Relaxed structures: P-62m Pd2Ge(10-10) on Pnma Cr3C(001)

3 cells of Pd2Ge(10-10) on 2 of Cr3C(001), with [1-210] along [010]; the film is strained by −0.8% and −1.7% in the plane and +1.8% along its normal. The learned potential PET-MAD placed the film on the substrate, for up to three pairs of terminations. DFT then relaxed up to 6 Å on each side of the interface, with the rest of the substrate held and the rest of the film rigid, and the same atoms of each slab alone.

The interface (24 C, 72 Cr, 18 Ge and 36 Pd atoms), relaxed in r2SCAN+rVV10:
150
Lattice="0 6.5582 0 -10.374 0 0 0 0 38.4" pbc="T T F"
C -6.924 4.922 6.987
C -1.737 4.922 6.987
Cr -6.917 0.276 7.787
Cr -1.73 0.276 7.787
C -8.269 1.641 7.818
C -3.082 1.641 7.818
Cr -6.916 3.005 7.786
Cr -1.729 3.005 7.786
Cr -5.294 4.922 7.849
Cr -0.107 4.922 7.849
Cr -7.979 4.92 8.547
Cr -2.792 4.92 8.547
Cr -9.445 0.34 8.61
Cr -4.258 0.34 8.61
Cr -9.445 2.942 8.611
Cr -4.258 2.942 8.611
C -5.8 1.641 8.926
C -0.613 1.641 8.926
C -9.733 4.917 9.677
C -4.546 4.917 9.677
Cr -7.61 1.641 9.935
Cr -2.423 1.641 9.935
Cr -6.148 3.642 9.966
Cr -0.961 3.642 9.966
Cr -6.149 6.196 9.967
Cr -0.962 6.196 9.967
Cr -10.24 1.639 10.822
Cr -5.053 1.639 10.822
Cr -8.697 3.652 10.83
Cr -3.51 3.652 10.83
Cr -8.699 6.187 10.829
Cr -3.512 6.187 10.829
C -7.11 4.918 11.242
C -1.923 4.918 11.242
C -8.436 1.641 11.81
C -3.249 1.641 11.81
Cr -6.877 0.363 12.24
Cr -1.69 0.363 12.24
Cr -6.877 2.916 12.24
Cr -1.69 2.916 12.24
Cr -5.316 4.919 12.215
Cr -0.129 4.919 12.215
Cr -9.47 0.363 13.047
Cr -4.283 0.363 13.047
Cr -9.47 2.916 13.047
Cr -4.283 2.916 13.047
Cr -7.91 4.919 13.072
Cr -2.723 4.919 13.072
C -5.841 1.64 13.443
C -0.654 1.64 13.443
C -9.72 4.919 14.079
C -4.533 4.919 14.079
Cr -7.651 1.64 14.45
Cr -2.464 1.64 14.45
Cr -6.091 3.642 14.475
Cr -0.904 3.642 14.475
Cr -6.091 6.195 14.475
Cr -0.904 6.195 14.475
Cr -10.257 1.649 15.303
Cr -5.07 1.628 15.314
Cr -8.671 3.639 15.264
Cr -3.514 3.655 15.298
Cr -8.668 6.187 15.281
Cr -3.511 6.192 15.28
C -7.117 4.917 15.679
C -1.945 4.919 15.673
C -8.437 1.623 16.277
C -3.276 1.655 16.311
Cr -0.123 4.905 16.629
Cr -1.691 0.384 16.691
Cr -1.708 2.912 16.72
Cr -5.328 4.956 16.706
Cr -6.88 0.362 16.799
Cr -6.869 2.884 16.751
Cr -9.511 0.371 17.472
Cr -9.454 2.881 17.503
Cr -4.326 2.953 17.532
Cr -4.273 0.392 17.569
Cr -7.895 4.857 17.552
Cr -2.697 4.997 17.552
C -0.681 1.6 17.935
C -5.845 1.658 18.002
C -9.741 4.822 18.469
C -4.493 5.009 18.534
Cr -0.901 3.565 18.843
Cr -2.483 1.565 18.947
Cr -0.944 6.1 18.941
Cr -7.672 1.766 18.977
Cr -6.209 3.827 19.078
Cr -6.065 6.224 19.053
Cr -8.577 6.189 19.396
Cr -3.319 3.62 19.504
Cr -10.169 1.603 19.715
Cr -4.92 1.814 19.748
Cr -8.733 3.564 19.73
Cr -3.397 6.262 19.814
Pd -1.562 4.543 21.123
Ge -1.309 0.461 21.325
Pd -7.517 5.116 21.301
Pd -4.77 4.443 21.363
Ge -8.588 0.833 21.546
Pd -6.746 2.503 21.503
Pd -3.075 2.164 21.642
Ge -5.195 0.367 21.651
Pd -9.697 3.024 22.062
Pd -2.973 5.917 23.097
Pd -9.743 5.708 23.164
Ge -1.254 3.918 23.497
Pd -6.18 5.687 23.549
Ge -7.902 3.896 23.572
Pd -1.101 1.439 23.68
Ge -4.416 3.865 23.652
Pd -7.973 1.433 23.903
Pd -4.703 1.5 23.88
Ge -9.797 0.662 25.422
Ge -2.809 0.693 25.385
Pd -9.821 3.178 25.372
Pd -2.786 3.148 25.477
Pd -8.107 5.447 25.549
Pd -1.139 5.449 25.465
Ge -6.294 0.615 25.585
Pd -6.295 3.229 25.551
Pd -4.434 5.456 25.587
Pd -8.02 1.492 27.093
Pd -4.562 1.492 27.093
Pd -1.104 1.492 27.093
Ge -8.02 3.921 27.464
Ge -4.562 3.921 27.464
Ge -1.104 3.921 27.464
Pd -9.749 5.85 27.782
Pd -6.291 5.85 27.782
Pd -2.833 5.85 27.782
Pd -9.749 2.663 29.049
Pd -6.292 2.663 29.049
Pd -2.833 2.663 29.049
Ge -8.02 0.699 29.424
Ge -4.562 0.699 29.424
Ge -1.104 0.699 29.424
Pd -8.021 4.79 29.801
Pd -4.563 4.79 29.801
Pd -1.105 4.79 29.801
Pd -9.748 0.044 31.07
Pd -6.29 0.044 31.07
Pd -2.833 0.044 31.07
Pd -8.021 2.322 31.339
Pd -4.563 2.322 31.339
Pd -1.105 2.322 31.339
Ge -9.749 4.066 31.421
Ge -6.291 4.066 31.421
Ge -2.833 4.066 31.421

The strained slab of P-62m Pd2Ge(10-10) alone (18 Ge and 36 Pd atoms), relaxed in r2SCAN+rVV10:
54
Lattice="0 6.5582 0 -10.374 0 0 0 0 24" pbc="T T F"
Pd -7.962 4.796 6.94
Pd -4.608 4.758 6.945
Pd -1.305 4.79 6.94
Ge -4.63 0.641 7.285
Ge -8.114 0.674 7.276
Ge -1.131 0.668 7.277
Pd -6.356 2.515 7.614
Pd -2.894 2.499 7.614
Pd -9.812 2.633 7.634
Pd -9.814 5.921 8.82
Pd -6.33 5.983 8.86
Pd -2.916 5.994 8.862
Ge -8.065 3.929 9.156
Ge -4.622 3.941 9.169
Ge -1.181 3.931 9.157
Pd -8.104 1.521 9.639
Pd -1.141 1.524 9.64
Pd -4.628 1.548 9.656
Pd -8.084 5.419 11.133
Pd -1.165 5.42 11.134
Ge -9.811 0.619 11.169
Ge -6.357 0.632 11.163
Ge -2.892 0.635 11.161
Pd -9.81 3.215 11.207
Pd -6.364 3.214 11.189
Pd -2.885 3.214 11.187
Pd -4.624 5.42 11.151
Pd -8.082 1.479 12.744
Pd -4.624 1.479 12.744
Pd -1.166 1.479 12.744
Ge -8.082 3.908 13.115
Ge -4.624 3.908 13.115
Ge -1.166 3.908 13.115
Pd -9.811 5.837 13.433
Pd -6.353 5.837 13.433
Pd -2.895 5.837 13.433
Pd -9.811 2.65 14.7
Pd -6.353 2.65 14.7
Pd -2.895 2.65 14.7
Ge -8.082 0.686 15.075
Ge -4.624 0.686 15.075
Ge -1.166 0.686 15.075
Pd -8.083 4.777 15.452
Pd -4.625 4.777 15.452
Pd -1.167 4.777 15.452
Pd -9.81 0.031 16.721
Pd -6.352 0.031 16.721
Pd -2.894 0.031 16.721
Pd -8.082 2.309 16.99
Pd -4.625 2.309 16.99
Pd -1.167 2.309 16.99
Ge -9.81 4.053 17.072
Ge -6.352 4.053 17.072
Ge -2.894 4.053 17.072

The interface (24 C, 72 Cr, 18 Ge and 36 Pd atoms), relaxed in r2SCAN+rVV10:
150
Lattice="0 6.5582 0 -10.374 0 0 0 0 38.4" pbc="T T F"
C -6.924 4.922 6.947
C -1.737 4.922 6.947
Cr -6.917 0.276 7.747
Cr -1.73 0.276 7.747
Cr -6.916 3.005 7.747
Cr -1.729 3.005 7.747
C -8.269 1.641 7.778
C -3.082 1.641 7.778
Cr -5.294 4.922 7.809
Cr -0.107 4.922 7.809
Cr -7.979 4.92 8.507
Cr -2.792 4.92 8.507
Cr -9.445 0.34 8.571
Cr -4.258 0.34 8.571
Cr -9.445 2.942 8.571
Cr -4.258 2.942 8.571
C -5.8 1.641 8.886
C -0.613 1.641 8.886
C -9.733 4.917 9.637
C -4.546 4.917 9.637
Cr -7.61 1.641 9.896
Cr -2.423 1.641 9.896
Cr -6.148 3.642 9.926
Cr -0.961 3.642 9.926
Cr -6.149 6.196 9.927
Cr -0.962 6.196 9.927
Cr -10.24 1.639 10.782
Cr -5.053 1.639 10.782
Cr -8.697 3.652 10.79
Cr -3.51 3.652 10.79
Cr -8.699 6.187 10.789
Cr -3.512 6.187 10.789
C -7.11 4.918 11.202
C -1.923 4.918 11.202
C -8.436 1.641 11.77
C -3.249 1.641 11.77
Cr -6.877 0.363 12.2
Cr -1.69 0.363 12.2
Cr -6.877 2.916 12.2
Cr -1.69 2.916 12.2
Cr -5.316 4.919 12.175
Cr -0.129 4.919 12.175
Cr -9.47 0.363 13.007
Cr -4.283 0.363 13.007
Cr -9.47 2.916 13.007
Cr -4.283 2.916 13.007
Cr -7.91 4.919 13.032
Cr -2.723 4.919 13.032
C -5.841 1.64 13.403
C -0.654 1.64 13.403
C -9.72 4.919 14.039
C -4.533 4.919 14.039
Cr -7.651 1.64 14.41
Cr -2.464 1.64 14.41
Cr -6.091 3.642 14.435
Cr -0.904 3.642 14.435
Cr -6.091 6.195 14.435
Cr -0.904 6.195 14.435
Cr -8.695 3.643 15.232
Cr -3.503 3.661 15.245
Cr -8.695 6.179 15.248
Cr -3.499 6.195 15.235
Cr -10.256 1.646 15.275
Cr -5.059 1.636 15.272
C -7.127 4.919 15.617
C -1.939 4.922 15.642
C -8.438 1.625 16.249
C -3.253 1.658 16.276
Cr -5.333 4.951 16.645
Cr -6.884 0.374 16.694
Cr -1.675 0.364 16.669
Cr -6.874 2.9 16.672
Cr -1.711 2.933 16.677
Cr -0.149 4.896 16.665
Cr -9.477 0.33 17.436
Cr -4.269 0.381 17.5
Cr -9.443 2.902 17.482
Cr -4.33 2.954 17.452
Cr -7.895 4.87 17.484
Cr -2.712 4.979 17.523
C -0.667 1.658 17.808
C -5.868 1.659 17.888
C -9.71 4.819 18.489
C -4.523 5.006 18.487
Cr -2.504 1.618 18.802
Cr -7.677 1.637 18.895
Cr -6.062 6.244 18.943
Cr -0.869 3.539 18.958
Cr -6.212 3.818 18.981
Cr -0.972 6.018 19.01
Cr -10.107 1.338 19.517
Cr -3.378 3.727 19.513
Cr -4.961 1.829 19.628
Cr -8.359 5.91 19.556
Cr -8.621 3.526 19.678
Cr -3.492 6.294 19.757
Ge -1.361 0.571 21.317
Pd -6.793 2.576 21.325
Pd -1.855 4.715 21.312
Ge -8.566 0.808 21.537
Pd -3.166 2.167 21.451
Pd -10.338 2.761 21.507
Pd -4.93 4.611 21.582
Ge -5.145 0.501 21.663
Pd -8.477 4.841 21.954
Pd -3.208 6.459 23.289
Ge -3.271 3.974 23.38
Pd -10.325 6.541 23.439
Ge -6.714 4.001 23.49
Pd -6.757 6.535 23.511
Pd -5.013 2.208 23.559
Pd -8.512 2.254 23.59
Ge -10.294 4.08 23.568
Pd -1.584 2.224 23.675
Pd -4.978 4.882 25.034
Pd -8.489 4.893 25.061
Pd -1.658 4.869 25.092
Ge -8.522 0.734 25.489
Ge -5.041 0.714 25.487
Ge -1.611 0.694 25.515
Pd -6.754 2.739 25.84
Pd -3.348 2.709 25.859
Pd -10.223 2.754 25.871
Pd -10.235 6.01 27.043
Pd -6.777 6.01 27.043
Pd -3.319 6.01 27.043
Ge -8.505 4.001 27.406
Ge -5.048 4.001 27.406
Ge -1.59 4.001 27.406
Pd -8.508 1.6 27.821
Pd -5.05 1.6 27.821
Pd -1.592 1.6 27.821
Pd -8.509 5.553 29.279
Pd -5.051 5.553 29.279
Pd -1.593 5.553 29.279
Ge -10.237 0.759 29.439
Ge -6.779 0.759 29.439
Ge -3.321 0.759 29.439
Pd -10.237 3.278 29.456
Pd -6.779 3.278 29.456
Pd -3.321 3.278 29.456
Pd -8.509 1.52 31.029
Pd -5.051 1.52 31.029
Pd -1.593 1.52 31.029
Ge -8.508 3.968 31.285
Ge -5.05 3.968 31.285
Ge -1.592 3.968 31.285
Pd -10.239 5.715 31.473
Pd -6.782 5.715 31.473
Pd -3.324 5.715 31.473

The strained slab of P-62m Pd2Ge(10-10) alone (18 Ge and 36 Pd atoms), relaxed in r2SCAN+rVV10:
54
Lattice="0 6.5582 0 -10.374 0 0 0 0 24" pbc="T T F"
Pd -10.273 2.42 6.999
Pd -6.815 2.42 6.999
Pd -3.357 2.42 6.999
Ge -8.544 0.681 7.131
Ge -5.086 0.681 7.131
Ge -1.628 0.681 7.131
Pd -8.544 4.803 7.424
Pd -5.086 4.803 7.424
Pd -1.628 4.803 7.424
Pd -10.273 0.015 8.984
Pd -6.815 0.015 8.984
Pd -3.357 0.015 8.984
Ge -10.273 4.033 9
Ge -6.815 4.033 9
Ge -3.357 4.033 9
Pd -8.544 2.264 9.185
Pd -5.086 2.264 9.185
Pd -1.628 2.264 9.185
Pd -8.544 4.906 10.612
Pd -5.086 4.906 10.612
Pd -1.628 4.906 10.612
Ge -8.543 0.742 11.058
Ge -5.085 0.742 11.058
Ge -1.627 0.742 11.058
Pd -10.273 2.779 11.424
Pd -6.815 2.779 11.424
Pd -3.357 2.779 11.424
Pd -10.272 6.031 12.592
Pd -6.814 6.031 12.592
Pd -3.356 6.031 12.592
Ge -8.542 4.022 12.955
Ge -5.084 4.022 12.955
Ge -1.626 4.022 12.955
Pd -8.544 1.621 13.37
Pd -5.087 1.621 13.37
Pd -1.629 1.621 13.37
Pd -8.546 5.574 14.829
Pd -5.088 5.574 14.829
Pd -1.629 5.574 14.829
Ge -10.274 0.78 14.989
Ge -6.816 0.78 14.989
Ge -3.357 0.78 14.989
Pd -10.274 3.299 15.005
Pd -6.816 3.299 15.005
Pd -3.358 3.299 15.005
Pd -8.545 1.541 16.578
Pd -5.087 1.541 16.578
Pd -1.629 1.541 16.578
Ge -8.545 3.989 16.834
Ge -5.087 3.989 16.834
Ge -1.629 3.989 16.834
Pd -10.276 5.736 17.022
Pd -6.818 5.736 17.022
Pd -3.36 5.736 17.022

The interface (24 C, 72 Cr, 18 Ge and 36 Pd atoms), relaxed in r2SCAN+rVV10:
150
Lattice="0 6.5582 0 -10.374 0 0 0 0 38.4" pbc="T T F"
C -6.924 4.922 6.867
C -1.737 4.922 6.867
Cr -6.917 0.276 7.668
Cr -1.73 0.276 7.668
C -8.269 1.641 7.699
C -3.082 1.641 7.699
Cr -6.916 3.005 7.667
Cr -1.729 3.005 7.667
Cr -5.294 4.922 7.73
Cr -0.107 4.922 7.73
Cr -7.979 4.92 8.428
Cr -2.792 4.92 8.428
Cr -9.445 0.34 8.491
Cr -4.258 0.34 8.491
Cr -9.445 2.942 8.492
Cr -4.258 2.942 8.492
C -5.8 1.641 8.807
C -0.613 1.641 8.807
C -9.733 4.917 9.558
C -4.546 4.917 9.558
Cr -7.61 1.641 9.816
Cr -2.423 1.641 9.816
Cr -6.148 3.642 9.847
Cr -0.961 3.642 9.847
Cr -6.149 6.196 9.848
Cr -0.962 6.196 9.848
Cr -10.24 1.639 10.702
Cr -5.053 1.639 10.702
Cr -8.697 3.652 10.711
Cr -3.51 3.652 10.711
Cr -8.699 6.187 10.71
Cr -3.512 6.187 10.71
C -7.11 4.918 11.123
C -1.923 4.918 11.123
C -8.436 1.641 11.691
C -3.249 1.641 11.691
Cr -6.877 0.363 12.121
Cr -1.69 0.363 12.121
Cr -6.877 2.916 12.121
Cr -1.69 2.916 12.121
Cr -5.316 4.919 12.096
Cr -0.129 4.919 12.096
Cr -9.47 0.363 12.928
Cr -4.283 0.363 12.928
Cr -9.47 2.916 12.928
Cr -4.283 2.916 12.928
Cr -7.91 4.919 12.953
Cr -2.723 4.919 12.953
C -5.841 1.64 13.324
C -0.654 1.64 13.324
C -9.72 4.919 13.96
C -4.533 4.919 13.96
Cr -7.651 1.64 14.331
Cr -2.464 1.64 14.331
Cr -6.091 3.642 14.356
Cr -0.904 3.642 14.356
Cr -6.091 6.195 14.356
Cr -0.904 6.195 14.356
Cr -10.253 1.637 15.198
Cr -5.059 1.645 15.192
Cr -3.502 3.641 15.155
Cr -8.693 3.657 15.169
Cr -8.693 6.194 15.153
Cr -3.501 6.174 15.166
C -7.129 4.918 15.543
C -1.936 4.913 15.563
C -3.253 1.62 16.191
C -8.436 1.654 16.171
Cr -1.706 0.344 16.598
Cr -6.876 0.376 16.598
Cr -6.88 2.902 16.619
Cr -1.68 2.909 16.581
Cr -5.335 4.878 16.559
Cr -0.142 4.942 16.584
Cr -4.33 0.322 17.358
Cr -9.44 0.384 17.406
Cr -4.268 2.891 17.423
Cr -9.455 2.953 17.373
Cr -2.705 4.857 17.443
Cr -7.903 4.965 17.414
C -0.668 1.639 17.732
C -5.866 1.62 17.811
C -4.521 4.827 18.391
C -9.709 5.021 18.43
Cr -7.669 1.625 18.836
Cr -2.494 1.626 18.765
Cr -6.068 3.595 18.877
Cr -0.964 3.777 18.873
Cr -6.209 5.989 18.908
Cr -0.87 6.291 18.866
Cr -10.121 1.905 19.45
Cr -3.415 6.109 19.43
Cr -4.945 1.388 19.535
Cr -8.333 3.957 19.512
Cr -8.665 6.342 19.634
Cr -3.494 3.527 19.665
Ge -1.517 2.647 21.089
Pd -1.81 5.103 21.122
Pd -6.764 0.669 21.295
Ge -8.575 2.343 21.389
Pd -4.96 5.191 21.44
Pd -0.091 0.593 21.549
Pd -3.229 0.981 21.488
Ge -5.128 2.723 21.52
Pd -8.589 5.122 21.877
Pd -10.365 3.275 22.955
Pd -6.899 3.339 23.025
Pd -3.226 3.438 22.972
Ge -3.293 5.841 23.338
Ge -6.683 5.798 23.382
Ge -0.126 5.671 23.48
Pd -8.547 1.076 23.677
Pd -5.075 1.253 23.708
Pd -1.666 1.217 23.855
Pd -8.601 4.419 24.976
Pd -5.111 4.361 24.982
Pd -1.632 4.38 25.074
Ge -10.256 2.462 25.335
Ge -6.875 2.451 25.349
Ge -3.377 2.466 25.332
Pd -6.82 0.036 25.701
Pd -3.417 0.019 25.701
Pd -10.276 0.053 25.735
Pd -8.568 1.764 27.275
Pd -5.11 1.764 27.275
Pd -1.652 1.764 27.275
Pd -10.297 3.974 27.317
Pd -6.839 3.974 27.317
Pd -3.381 3.974 27.317
Ge -8.567 5.736 27.283
Ge -5.109 5.736 27.283
Ge -1.651 5.736 27.283
Pd -10.298 0.052 28.823
Pd -6.84 0.052 28.823
Pd -3.382 0.052 28.823
Ge -10.297 2.471 29.294
Ge -6.839 2.471 29.294
Ge -3.381 2.471 29.294
Pd -8.568 4.471 29.59
Pd -5.11 4.471 29.59
Pd -1.652 4.471 29.59
Pd -8.572 1.071 30.801
Pd -5.114 1.071 30.801
Pd -1.656 1.071 30.801
Ge -10.298 5.729 31.163
Ge -6.84 5.729 31.163
Ge -3.382 5.729 31.163
Pd -10.3 3.297 31.532
Pd -6.843 3.297 31.532
Pd -3.385 3.297 31.532

The strained slab of P-62m Pd2Ge(10-10) alone (18 Ge and 36 Pd atoms), relaxed in r2SCAN+rVV10:
54
Lattice="0 6.5582 0 -10.374 0 0 0 0 24" pbc="T T F"
Ge -8.583 2.616 6.903
Ge -5.125 2.617 6.903
Ge -1.667 2.616 6.903
Pd -10.312 0.854 6.983
Pd -6.853 0.854 6.983
Pd -3.396 0.854 6.983
Pd -8.583 5.119 7.279
Pd -5.125 5.118 7.278
Pd -1.667 5.119 7.278
Pd -10.312 3.33 8.545
Pd -6.854 3.33 8.545
Pd -3.396 3.33 8.545
Ge -10.312 5.812 8.911
Ge -6.853 5.812 8.911
Ge -3.396 5.812 8.912
Pd -8.583 1.225 9.281
Pd -5.125 1.226 9.282
Pd -1.667 1.225 9.281
Pd -8.583 4.392 10.554
Pd -5.125 4.392 10.554
Pd -1.667 4.393 10.554
Ge -6.854 2.45 10.891
Ge -3.396 2.45 10.892
Ge -10.312 2.45 10.891
Pd -10.312 0.024 11.248
Pd -6.854 0.023 11.248
Pd -3.396 0.023 11.248
Pd -8.583 1.76 12.814
Pd -5.125 1.76 12.814
Pd -1.667 1.76 12.814
Ge -8.582 5.732 12.822
Ge -5.124 5.732 12.822
Ge -1.666 5.732 12.822
Pd -10.312 3.971 12.856
Pd -6.854 3.971 12.856
Pd -3.396 3.971 12.856
Pd -10.313 0.048 14.362
Pd -6.855 0.048 14.362
Pd -3.397 0.048 14.362
Ge -10.312 2.468 14.833
Ge -6.854 2.468 14.833
Ge -3.396 2.468 14.833
Pd -8.583 4.468 15.129
Pd -5.125 4.468 15.129
Pd -1.667 4.468 15.129
Pd -8.586 1.067 16.34
Pd -5.129 1.067 16.34
Pd -1.671 1.067 16.34
Ge -10.313 5.726 16.701
Ge -6.855 5.726 16.701
Ge -3.397 5.726 16.701
Pd -10.316 3.294 17.071
Pd -6.858 3.294 17.071
Pd -3.4 3.294 17.071
